Relaxed structures from a DFT study of interstitial H next to interstitial O in HfO2 (Pca21)

They can include metastable forms and reference structures, such as a clean host or a free molecule. Learned potentials proposed many of the starting structures, and made any amorphous part.

A periodic cell (HHf48O97, charge +1), relaxed in HSE06:
146
Lattice="-5.245 -10.0681 5.0615 -5.245 5.0341 -10.1229 5.245 -5.0341 -10.1229" pbc="T T T"
Hf -0.17 -1.186 -17.7
O -1.378 -4.847 -16.428
O -1.37 0.227 -16.436
O -0.716 -2.166 -15.868
O -3.158 -2.972 -15.662
Hf -2.463 -6.261 -15.174
Hf 0.224 -3.856 -15.163
H -2.456 -3.484 -15.244
Hf -2.393 -1.029 -15.119
O -3.849 -5.224 -13.918
O -1.237 -4.811 -13.93
O -3.825 -0.164 -13.879
O -1.201 0.207 -13.906
O -4.549 -7.907 -13.364
O -1.932 -7.205 -13.399
O 0.722 -2.859 -13.366
O -4.566 -2.895 -13.32
O -1.921 -2.15 -13.339
Hf -2.805 -8.896 -12.667
Hf -0.179 -6.21 -12.665
Hf -5.407 -6.213 -12.639
Hf -2.799 -3.857 -12.611
Hf 2.463 -3.86 -12.629
Hf -0.16 -1.184 -12.631
Hf -2.792 1.202 -12.609
O -4.026 -10.265 -11.391
O -1.425 -9.923 -11.436
O -4.014 -5.239 -11.384
O 1.193 -5.237 -11.366
O -1.402 -4.856 -11.379
O 3.804 -4.868 -11.358
O -4.028 -0.193 -11.373
O -1.399 0.193 -11.382
O -0.764 -7.266 -10.956
O -3.322 -7.906 -10.835
O -5.946 -7.193 -10.832
O -3.322 -2.873 -10.814
O 1.914 -2.859 -10.84
O -5.948 -2.171 -10.818
O -0.696 -2.165 -10.829
O -3.338 2.174 -10.824
Hf 0.13 -8.985 -10.314
Hf -2.454 -11.251 -10.114
Hf -5.044 -8.874 -10.122
Hf 2.724 -6.259 -10.088
Hf -2.431 -6.217 -10.107
Hf -5.075 -3.878 -10.127
Hf 0.177 -3.856 -10.099
Hf -2.448 -1.173 -10.114
Hf -5.076 1.173 -10.125
O -3.828 -10.251 -8.859
O -1.186 -9.846 -8.89
O 0.635 -7.525 -8.894
O -3.845 -5.231 -8.867
O -6.469 -4.833 -8.861
O -1.23 -4.825 -8.859
O -3.834 -0.197 -8.85
O -6.435 0.157 -8.861
O -1.218 0.192 -8.857
O 1.432 -5.133 -8.823
O 4.029 -4.884 -8.837
O -1.913 -12.221 -8.3
O -4.531 -7.894 -8.303
O -7.164 -7.194 -8.299
O 3.281 -7.246 -8.278
O -4.549 -2.883 -8.31
O 0.706 -2.843 -8.284
O -1.924 -2.162 -8.298
O -7.183 -2.141 -8.284
O -4.562 2.153 -8.292
O -1.911 -7.175 -8.242
Hf -0.164 -11.219 -7.595
Hf 2.579 -9.014 -7.613
Hf -2.79 -8.883 -7.592
O 0.746 -7.969 -7.551
Hf -5.414 -6.201 -7.591
Hf -8.049 -3.854 -7.589
Hf -2.802 -3.858 -7.6
Hf 2.469 -3.83 -7.578
Hf -5.384 -1.207 -7.584
Hf -0.173 -1.165 -7.585
Hf -2.791 1.162 -7.596
Hf -0.206 -6.117 -7.495
O -4.017 -10.256 -6.329
O 1.258 -10.275 -6.322
O -1.395 -9.868 -6.328
O -9.293 -5.222 -6.323
O -4.02 -5.225 -6.34
O 1.262 -5.242 -6.271
O -6.655 -4.845 -6.341
O -1.398 -4.823 -6.315
O -4.019 -0.194 -6.32
O -1.407 0.196 -6.318
O -0.704 -12.238 -5.793
O -3.308 -7.909 -5.764
O -5.946 -7.202 -5.776
O -8.584 -2.894 -5.765
O -3.331 -2.858 -5.795
O -5.954 -2.175 -5.786
O -0.696 -2.161 -5.768
O -3.32 2.173 -5.781
O 1.927 -2.865 -5.75
O -0.659 -7.149 -5.622
Hf -2.459 -11.247 -5.067
Hf -5.073 -8.9 -5.064
Hf -7.702 -6.193 -5.067
Hf -5.073 -3.869 -5.072
Hf -2.446 -1.18 -5.058
Hf 0.137 -13.946 -5.048
Hf 0.114 -8.934 -5.022
Hf -2.456 -6.219 -5.033
Hf 0.179 -3.829 -5.018
O -3.837 -10.265 -3.798
O -1.226 -9.883 -3.796
O -9.091 -5.232 -3.795
O -3.854 -5.232 -3.824
O -6.473 -4.849 -3.816
O -1.208 -4.85 -3.791
O -3.832 -0.184 -3.785
O -1.219 0.203 -3.774
O -1.904 -12.238 -3.264
O -4.546 -7.923 -3.252
O -7.178 -7.217 -3.267
O -4.546 -2.868 -3.28
O -1.906 -2.18 -3.276
O -1.948 -7.192 -3.199
O 0.7 -2.853 -3.219
Hf -5.433 -6.25 -2.574
Hf -2.78 -3.871 -2.57
Hf -2.802 -8.903 -2.516
Hf -0.172 -6.218 -2.515
Hf -0.195 -1.17 -2.503
O -4.028 -10.262 -1.26
O -1.399 -9.882 -1.271
O -4.012 -5.296 -1.33
O -1.408 -4.85 -1.262
O -3.336 -2.887 -0.839
O -3.321 -7.923 -0.701
O -5.947 -7.205 -0.725
O -0.733 -2.177 -0.692
Hf -2.454 -11.23 0.016
Hf -5.081 -8.894 0.01
Hf -2.449 -6.231 -0.016
O -3.838 -5.119 1.214
O -3.848 -10.248 1.275
O -4.531 -7.858 1.798

A periodic cell (HHf48O97, charge -1), relaxed in HSE06:
146
Lattice="-5.245 -10.0681 5.0615 -5.245 5.0341 -10.1229 5.245 -5.0341 -10.1229" pbc="T T T"
Hf -0.095 -1.233 -17.646
O -1.417 -4.857 -16.442
O -1.493 0.135 -16.434
O -0.602 -2.181 -15.806
Hf -2.461 -6.214 -15.169
Hf -2.47 -1.173 -15.163
Hf 0.166 -3.885 -15.023
O 2.106 -3.232 -14.773
O -3.845 -5.212 -13.91
O -1.262 -4.859 -13.894
O -3.856 -0.184 -13.938
O -1.238 0.191 -13.909
O -4.514 -7.863 -13.41
O -1.919 -7.208 -13.364
O -4.544 -2.863 -13.361
O -1.965 -2.146 -13.331
O 0.48 -3.019 -13.014
Hf -5.412 -6.205 -12.671
Hf 2.394 -3.844 -12.714
Hf -2.796 1.179 -12.677
Hf -2.813 -8.874 -12.587
Hf -0.182 -6.242 -12.616
Hf -2.8 -3.87 -12.636
Hf -0.2 -1.172 -12.607
O -4.236 -9.953 -11.466
O -1.444 -9.932 -11.382
O 1.242 -5.254 -11.37
O -4.043 -5.212 -11.383
O -1.403 -4.85 -11.372
O 3.846 -4.827 -11.405
O -4.022 -0.205 -11.418
O -1.412 0.193 -11.395
O -5.967 -7.193 -10.872
O -3.329 2.175 -10.902
O -3.32 -7.834 -10.796
O -0.704 -7.22 -10.8
O -3.324 -2.882 -10.821
O 1.95 -2.886 -10.773
O -5.946 -2.167 -10.843
O -0.702 -2.129 -10.746
Hf -5.093 1.165 -10.182
Hf 0.162 -8.914 -10.108
Hf -5.132 -8.842 -10.087
Hf -2.444 -6.187 -10.088
Hf 2.814 -6.191 -10.117
Hf -5.086 -3.852 -10.117
Hf 0.198 -3.858 -10.143
Hf -2.456 -1.192 -10.142
Hf -2.411 -11.401 -9.941
O -3.871 -10.322 -8.867
O 1.419 -5.231 -8.852
O -6.466 -4.843 -8.869
O -3.852 -0.234 -8.887
O -6.46 0.179 -8.871
O -1.223 0.173 -8.887
O -1.206 -9.906 -8.843
O -3.838 -5.209 -8.845
O 4.072 -4.866 -8.844
O -1.202 -4.83 -8.845
O -4.566 2.126 -8.476
O -7.139 -7.212 -8.352
O -4.516 -7.899 -8.288
O 0.7 -7.908 -8.292
O -1.918 -7.204 -8.276
O 3.35 -7.205 -8.275
O -4.561 -2.859 -8.293
O 0.692 -2.881 -8.293
O -7.158 -2.165 -8.303
O -1.946 -2.148 -8.285
O -1.893 -12.131 -8.002
Hf -2.786 1.107 -7.716
Hf -2.79 -8.919 -7.594
Hf 2.47 -8.885 -7.59
Hf -5.401 -6.194 -7.605
Hf -0.167 -6.203 -7.589
Hf -8.045 -3.855 -7.602
Hf 2.46 -3.877 -7.585
Hf -2.802 -3.835 -7.574
Hf -5.425 -1.152 -7.571
Hf -0.17 -1.193 -7.61
Hf -0.116 -11.236 -7.522
O -3.305 2.972 -6.671
O -1.419 0.222 -6.372
O -4.026 -10.246 -6.327
O 1.238 -10.232 -6.295
O -1.382 -9.842 -6.307
O -9.268 -5.225 -6.335
O -4.033 -5.204 -6.314
O 1.177 -5.208 -6.327
O -6.64 -4.828 -6.346
O -1.427 -4.83 -6.322
O -4.028 -0.03 -6.349
O -5.93 -7.206 -5.856
O -3.315 -7.9 -5.775
O 1.938 -7.89 -5.775
O -0.687 -7.177 -5.755
O -8.558 -2.861 -5.811
O 1.91 -2.861 -5.779
O -3.348 -2.811 -5.776
O -5.934 -2.148 -5.756
O -0.719 -2.144 -5.788
O -0.632 -12.194 -5.671
Hf -2.433 -11.256 -5.065
Hf -5.071 -8.87 -5.06
Hf -7.678 -6.204 -5.115
Hf -2.451 -6.205 -5.06
Hf 0.151 -3.842 -5.071
Hf -2.463 -1.115 -5.062
Hf 0.179 -13.939 -5.038
Hf 0.17 -8.878 -5.049
Hf -5.079 -3.851 -5.039
O -3.838 -10.26 -3.807
O -1.217 -9.869 -3.789
O -9.021 -5.255 -3.782
O -3.829 -5.235 -3.787
O -6.448 -4.869 -3.806
O -1.219 -4.841 -3.799
O -3.941 -0.382 -3.758
O -1.201 0.16 -3.809
O -7.039 -7.298 -3.448
O -1.916 -7.208 -3.252
O 0.704 -2.857 -3.266
O -1.926 -2.18 -3.275
O -1.926 -12.233 -3.229
O -4.52 -7.896 -3.245
O -4.58 -2.939 -3.182
Hf -2.789 -8.901 -2.54
Hf -5.405 -6.192 -2.527
Hf -0.18 -6.208 -2.544
Hf -2.797 -3.844 -2.518
Hf -0.181 -1.17 -2.532
H -8.092 -6.673 -2.36
O -4.032 -10.267 -1.281
O -1.41 -9.87 -1.268
O -4.035 -5.239 -1.251
O -1.423 -4.867 -1.278
O -0.732 -2.188 -0.769
O -3.317 -7.914 -0.711
O -5.939 -7.231 -0.694
O -3.318 -2.878 -0.687
Hf -2.459 -11.237 -0.016
Hf -5.067 -8.919 -0.01
Hf -2.456 -6.216 0.007
O -3.834 -10.259 1.256
O -3.827 -5.226 1.28
O -4.55 -7.9 1.805

A periodic cell (HHf48O97, charge -3), relaxed in HSE06:
146
Lattice="-5.245 -10.0681 5.0615 -5.245 5.0341 -10.1229 5.245 -5.0341 -10.1229" pbc="T T T"
Hf -0.133 -1.152 -17.693
O -1.402 -4.832 -16.466
O -1.42 0.178 -16.431
O -3.3 -2.885 -15.885
O -0.689 -2.179 -15.893
Hf -2.383 -6.238 -15.249
Hf -2.438 -1.207 -15.178
Hf 0.173 -3.902 -15.139
O -1.573 -7.69 -14.03
O -3.81 -5.261 -13.962
O -1.176 -5.009 -13.9
O -3.824 -0.204 -13.931
O -1.235 0.148 -13.889
O -4.525 -2.885 -13.384
O -1.9 -2.244 -13.376
O -4.454 -7.873 -13.328
O 0.696 -2.868 -13.34
Hf -5.384 -6.197 -12.656
Hf -2.79 1.17 -12.652
Hf -2.766 -3.952 -12.641
Hf 2.469 -3.878 -12.639
Hf -0.177 -1.201 -12.616
Hf -2.637 -8.721 -12.515
Hf -0.336 -6.423 -12.421
O -2.318 -6.717 -12.081
H -0.487 -8.287 -11.977
O -4.058 -10.23 -11.362
O 1.232 -5.248 -11.436
O -4.109 -5.131 -11.38
O 3.855 -4.837 -11.365
O -4.04 -0.178 -11.41
O -1.425 0.185 -11.371
O -1.47 -10.024 -11.323
O -1.327 -4.662 -11.326
O -3.326 -2.836 -10.875
O -5.965 -2.156 -10.886
O -3.336 2.195 -10.865
O -5.885 -7.202 -10.831
O 1.921 -2.87 -10.818
O -0.664 -2.117 -10.764
O -3.232 -8.1 -10.406
O -0.518 -6.902 -10.239
Hf -2.513 -11.269 -10.082
Hf -5.082 -8.913 -10.053
Hf 0.12 -8.853 -10.119
Hf -2.461 -6.202 -10.079
Hf 2.79 -6.195 -10.131
Hf 0.179 -3.881 -10.122
Hf -5.1 -3.826 -10.121
Hf -2.445 -1.199 -10.106
Hf -5.066 1.195 -10.148
O -3.889 -5.224 -8.851
O 1.417 -5.207 -8.871
O -3.83 -0.152 -8.894
O -6.485 0.226 -8.901
O -3.888 -10.319 -8.803
O -1.244 -9.857 -8.829
O -6.456 -4.833 -8.84
O -1.265 -4.766 -8.811
O 4.054 -4.835 -8.84
O -1.202 0.184 -8.835
O -4.501 -2.808 -8.405
O -7.174 -2.165 -8.429
O -1.918 -12.239 -8.281
O -7.156 -7.217 -8.328
O 3.315 -7.181 -8.306
O 0.718 -2.866 -8.272
O -1.932 -2.151 -8.283
O -4.543 2.194 -8.339
O -4.624 -7.951 -8.17
O 0.694 -7.945 -8.207
O -2.014 -7.124 -8.106
Hf -5.409 -1.139 -7.689
Hf -0.169 -11.236 -7.589
Hf -2.824 -8.887 -7.583
Hf 2.445 -8.882 -7.604
Hf -0.208 -6.216 -7.638
Hf -2.827 -3.868 -7.58
Hf 2.46 -3.87 -7.583
Hf -8.019 -3.827 -7.591
Hf -0.18 -1.192 -7.575
Hf -2.802 1.149 -7.565
Hf -5.425 -6.192 -7.536
O 1.213 -10.244 -6.364
O -4.073 -0.194 -6.36
O -4.026 -10.265 -6.303
O -1.416 -9.878 -6.316
O -9.279 -5.205 -6.301
O -4.059 -5.208 -6.307
O 1.209 -5.236 -6.35
O -6.708 -4.862 -6.295
O -1.41 -4.832 -6.313
O -1.439 0.154 -6.296
O -5.966 -2.215 -6.09
O -8.638 -2.805 -5.886
O -0.7 -12.233 -5.756
O -5.964 -7.225 -5.758
O 1.95 -2.875 -5.771
O -3.346 -2.849 -5.835
O -0.684 -2.187 -5.769
O -3.365 2.177 -5.802
O -3.321 -7.919 -5.718
O -0.679 -7.18 -5.741
Hf -2.443 -11.248 -5.052
Hf -5.081 -8.903 -5.055
Hf 0.182 -8.885 -5.075
Hf -2.471 -6.187 -5.07
Hf 0.178 -3.881 -5.075
Hf 0.22 -13.92 -5.02
Hf -7.692 -6.203 -4.991
Hf -5.182 -3.719 -4.952
Hf -2.476 -1.227 -5.017
O -3.698 -0.04 -3.89
O -3.824 -10.274 -3.78
O -1.197 -9.877 -3.791
O -9.032 -5.173 -3.765
O -3.8 -5.167 -3.787
O -6.354 -5.014 -3.754
O -1.191 -4.849 -3.804
O -1.144 0.175 -3.761
O -4.306 -2.631 -3.432
O -4.538 -7.92 -3.25
O 0.733 -2.867 -3.262
O -1.884 -12.247 -3.233
O -7.165 -7.271 -3.227
O -1.926 -7.2 -3.246
O -1.824 -2.181 -3.244
Hf -0.157 -6.226 -2.557
Hf -2.79 -8.899 -2.536
Hf -5.404 -6.27 -2.471
Hf -2.788 -3.839 -2.548
Hf -0.125 -1.171 -2.515
O -4.036 -10.267 -1.253
O -1.439 -9.889 -1.258
O -4.038 -5.205 -1.282
O -1.402 -4.827 -1.293
O -3.351 -7.877 -0.763
O -5.981 -7.267 -0.683
O -3.347 -2.848 -0.735
O -0.713 -2.163 -0.717
Hf -2.48 -6.18 -0.051
Hf -2.432 -11.253 0.012
Hf -5.076 -8.918 0.015
O -3.862 -5.204 1.223
O -3.794 -10.254 1.28
O -4.536 -7.882 1.781

A periodic cell (HHf48O97, charge +1), relaxed in DD-r2SCAN (21.2% exact exchange):
146
Lattice="-5.2256 -10.0338 5.043 -5.2256 5.0169 -10.086 5.2256 -5.0169 -10.086" pbc="T T T"
Hf -0.167 -1.181 -17.638
O -1.364 -4.824 -16.374
O -1.357 0.23 -16.379
O -0.707 -2.153 -15.8
O -3.141 -2.967 -15.597
H -2.441 -3.472 -15.177
Hf -2.452 -6.238 -15.121
Hf 0.225 -3.846 -15.112
Hf -2.384 -1.026 -15.068
O -3.841 -5.211 -13.87
O -1.239 -4.787 -13.884
O -1.203 0.213 -13.858
O -3.817 -0.17 -13.833
O -4.538 -7.888 -13.306
O -1.929 -7.173 -13.339
O -4.553 -2.893 -13.261
O 0.714 -2.858 -13.308
O -1.918 -2.135 -13.28
Hf -2.793 -8.868 -12.624
Hf -5.385 -6.189 -12.597
Hf -0.176 -6.187 -12.621
Hf -2.786 -3.846 -12.566
Hf 2.456 -3.848 -12.585
Hf -0.156 -1.177 -12.588
Hf -2.78 1.194 -12.567
O -4.004 -10.236 -11.352
O -1.413 -9.886 -11.399
O -3.989 -5.227 -11.344
O 1.198 -5.224 -11.327
O -1.387 -4.834 -11.341
O 3.799 -4.846 -11.32
O -4.003 -0.199 -11.336
O -1.384 0.198 -11.344
O -0.752 -7.235 -10.907
O -3.3 -7.887 -10.785
O -5.915 -7.161 -10.783
O -3.301 -2.872 -10.764
O 1.915 -2.857 -10.79
O -5.917 -2.156 -10.769
O -0.685 -2.151 -10.78
O -3.316 2.159 -10.775
Hf 0.132 -8.956 -10.279
Hf -2.445 -11.211 -10.08
Hf -5.025 -8.846 -10.087
Hf -2.42 -6.195 -10.072
Hf 2.717 -6.235 -10.053
Hf -5.055 -3.866 -10.092
Hf 0.177 -3.845 -10.066
Hf -2.437 -1.168 -10.08
Hf -5.056 1.166 -10.091
O -1.188 -9.805 -8.861
O -3.821 -10.223 -8.829
O 0.634 -7.516 -8.849
O -3.835 -5.219 -8.837
O 1.419 -5.124 -8.792
O 4.008 -4.862 -8.807
O -6.451 -4.811 -8.832
O -1.228 -4.807 -8.829
O -3.825 -0.202 -8.822
O -6.418 0.162 -8.834
O -1.219 0.196 -8.829
O -1.91 -12.172 -8.26
O -4.518 -7.875 -8.263
O -7.142 -7.163 -8.258
O -4.537 -2.881 -8.269
O -1.921 -2.148 -8.259
O -4.551 2.137 -8.252
O 3.261 -7.211 -8.232
O -1.905 -7.145 -8.201
O 0.699 -2.842 -8.243
O -7.161 -2.127 -8.244
Hf -0.16 -11.178 -7.571
Hf 2.566 -8.981 -7.585
Hf -2.776 -8.855 -7.568
Hf -5.391 -6.178 -7.565
Hf -8.017 -3.844 -7.564
Hf -2.788 -3.847 -7.573
Hf 2.463 -3.82 -7.553
Hf -5.363 -1.199 -7.559
Hf -0.169 -1.159 -7.56
Hf -2.779 1.156 -7.571
O 0.725 -7.962 -7.503
Hf -0.199 -6.096 -7.471
O -3.993 -10.227 -6.309
O 1.264 -10.247 -6.3
O -1.381 -9.829 -6.308
O -9.249 -5.21 -6.303
O -3.995 -5.213 -6.319
O 1.267 -5.23 -6.253
O -6.621 -4.823 -6.321
O -1.382 -4.8 -6.295
O -3.995 -0.2 -6.3
O -1.393 0.2 -6.299
O -0.692 -12.189 -5.762
O -3.309 -2.857 -5.762
O -5.923 -2.159 -5.754
O -3.3 2.158 -5.752
O -3.286 -7.89 -5.733
O -5.914 -7.169 -5.744
O -8.543 -2.893 -5.733
O 1.929 -2.864 -5.719
O -0.685 -2.146 -5.736
O -0.647 -7.113 -5.585
Hf -2.448 -11.207 -5.051
Hf -7.673 -6.171 -5.051
Hf -5.054 -3.858 -5.056
Hf 0.139 -13.9 -5.032
Hf -5.052 -8.872 -5.048
Hf 0.116 -8.902 -5.008
Hf -2.446 -6.195 -5.018
Hf 0.179 -3.819 -5.003
Hf -2.435 -1.174 -5.042
O -3.828 -10.236 -3.787
O -1.226 -9.842 -3.786
O -9.064 -5.221 -3.784
O -3.847 -5.22 -3.812
O -6.455 -4.826 -3.805
O -1.21 -4.826 -3.781
O -3.823 -0.189 -3.774
O -1.22 0.208 -3.764
O -4.535 -2.867 -3.257
O -1.904 -2.165 -3.254
O -1.901 -12.189 -3.242
O -4.534 -7.904 -3.229
O -7.156 -7.185 -3.246
O -1.947 -7.159 -3.176
O 0.693 -2.852 -3.197
Hf -5.411 -6.227 -2.568
Hf -2.768 -3.859 -2.563
Hf -2.789 -8.874 -2.51
Hf -0.169 -6.195 -2.511
Hf -0.191 -1.164 -2.497
O -4.003 -10.233 -1.258
O -1.384 -9.843 -1.27
O -3.988 -5.283 -1.327
O -1.393 -4.828 -1.262
O -3.316 -2.884 -0.825
O -3.3 -7.904 -0.687
O -5.916 -7.173 -0.712
O -0.722 -2.162 -0.678
Hf -2.444 -11.19 0.013
Hf -5.06 -8.866 0.007
Hf -2.439 -6.207 -0.018
O -3.831 -5.109 1.209
O -3.84 -10.221 1.268
O -4.519 -7.839 1.802

A periodic cell (HHf48O97, charge -1), relaxed in DD-r2SCAN (21.2% exact exchange):
146
Lattice="-5.2256 -10.0338 5.043 -5.2256 5.0169 -10.086 5.2256 -5.0169 -10.086" pbc="T T T"
Hf -0.093 -1.229 -17.582
O -1.403 -4.833 -16.384
O -1.474 0.14 -16.377
O -3.288 -2.856 -15.829
O -0.595 -2.167 -15.737
Hf -2.452 -6.192 -15.117
Hf -2.46 -1.168 -15.111
Hf 0.164 -3.876 -14.972
O 2.097 -3.22 -14.717
O -3.838 -5.202 -13.863
O -3.849 -0.191 -13.891
O -1.241 0.193 -13.86
O -1.264 -4.839 -13.846
O -4.504 -7.849 -13.348
O -1.919 -7.178 -13.306
O -4.534 -2.864 -13.302
O -1.964 -2.134 -13.272
O 0.474 -3.019 -12.955
Hf 2.389 -3.833 -12.667
Hf -5.393 -6.185 -12.627
Hf -0.181 -6.221 -12.571
Hf -2.789 -3.86 -12.592
Hf -0.198 -1.171 -12.562
Hf -2.785 1.17 -12.633
Hf -2.801 -8.848 -12.545
O -4.2 -9.938 -11.409
O 3.839 -4.806 -11.365
O -4 -0.212 -11.38
O -1.4 0.196 -11.356
O -1.432 -9.895 -11.344
O -4.02 -5.203 -11.345
O 1.245 -5.244 -11.333
O -1.392 -4.832 -11.333
O -3.312 2.158 -10.854
O -5.939 -7.163 -10.823
O -0.696 -7.19 -10.751
O -3.305 -2.883 -10.772
O -5.919 -2.155 -10.794
O -3.303 -7.817 -10.748
O 1.949 -2.887 -10.721
O -0.693 -2.117 -10.696
Hf 0.159 -8.889 -10.074
Hf -5.112 -8.818 -10.052
Hf -2.438 -6.166 -10.054
Hf 2.803 -6.172 -10.081
Hf -5.068 -3.843 -10.083
Hf 0.195 -3.849 -10.11
Hf -2.449 -1.189 -10.107
Hf -5.075 1.158 -10.148
Hf -2.415 -11.356 -9.91
O -3.845 -0.24 -8.858
O -1.222 0.171 -8.859
O -3.868 -10.293 -8.83
O -1.213 -9.866 -8.815
O -3.831 -5.197 -8.817
O 1.406 -5.221 -8.823
O -6.451 -4.821 -8.84
O -1.206 -4.809 -8.816
O 4.051 -4.847 -8.813
O -6.445 0.182 -8.841
O -4.557 2.111 -8.44
O -4.506 -7.88 -8.25
O 0.691 -7.891 -8.252
O -7.12 -7.182 -8.313
O -4.551 -2.858 -8.255
O 0.684 -2.882 -8.252
O -7.139 -2.152 -8.262
O -1.918 -7.172 -8.235
O 3.332 -7.174 -8.233
O -1.945 -2.135 -8.245
O -1.9 -12.08 -7.961
Hf -2.774 1.101 -7.693
Hf -2.779 -8.89 -7.567
Hf 2.46 -8.859 -7.565
Hf -5.381 -6.173 -7.581
Hf -0.166 -6.182 -7.563
Hf 2.452 -3.868 -7.561
Hf -8.015 -3.845 -7.576
Hf -0.167 -1.19 -7.584
Hf -0.118 -11.196 -7.499
Hf -2.791 -3.827 -7.55
Hf -5.404 -1.147 -7.547
O -3.287 2.95 -6.65
O -1.408 0.227 -6.351
O -4.005 -10.219 -6.303
O 1.241 -10.206 -6.278
O -1.369 -9.803 -6.287
O -9.228 -5.214 -6.313
O -4.01 -5.193 -6.295
O 1.184 -5.199 -6.307
O -6.608 -4.807 -6.326
O -1.413 -4.809 -6.302
O -4.006 -0.037 -6.328
O -5.902 -7.177 -5.83
O -8.52 -2.862 -5.777
O -0.71 -2.131 -5.756
O -3.298 -7.881 -5.744
O -0.678 -7.147 -5.724
O 1.909 -2.86 -5.75
O -3.33 -2.811 -5.746
O -5.906 -2.135 -5.727
O -0.623 -12.147 -5.643
Hf -2.426 -11.217 -5.05
Hf -7.648 -6.183 -5.1
Hf 0.15 -3.833 -5.055
Hf 0.178 -13.894 -5.022
Hf 0.17 -8.851 -5.033
Hf -5.056 -8.843 -5.042
Hf -2.443 -6.183 -5.045
Hf -5.061 -3.842 -5.023
Hf -2.455 -1.111 -5.046
O -3.83 -10.233 -3.795
O -1.22 -9.832 -3.78
O -8.995 -5.248 -3.766
O -3.824 -5.224 -3.777
O -6.434 -4.848 -3.793
O -1.223 -4.82 -3.789
O -3.932 -0.384 -3.75
O -1.203 0.162 -3.796
O -7.01 -7.277 -3.441
O -1.925 -2.168 -3.253
O -1.925 -12.187 -3.209
O -4.508 -7.879 -3.222
O -1.915 -7.178 -3.231
O -4.57 -2.936 -3.161
O 0.695 -2.857 -3.245
Hf -2.778 -8.875 -2.532
Hf -5.386 -6.174 -2.52
Hf -0.179 -6.187 -2.538
Hf -2.786 -3.835 -2.511
Hf -0.18 -1.167 -2.525
H -8.072 -6.65 -2.353
O -4.011 -10.239 -1.279
O -1.397 -9.833 -1.266
O -4.014 -5.229 -1.251
O -1.411 -4.848 -1.278
O -0.724 -2.176 -0.758
O -3.301 -7.896 -0.697
O -5.916 -7.199 -0.681
O -3.301 -2.878 -0.674
Hf -2.451 -11.198 -0.018
Hf -5.052 -8.891 -0.012
Hf -2.448 -6.195 0.004
O -3.827 -10.231 1.25
O -3.823 -5.216 1.271
O -4.542 -7.881 1.81
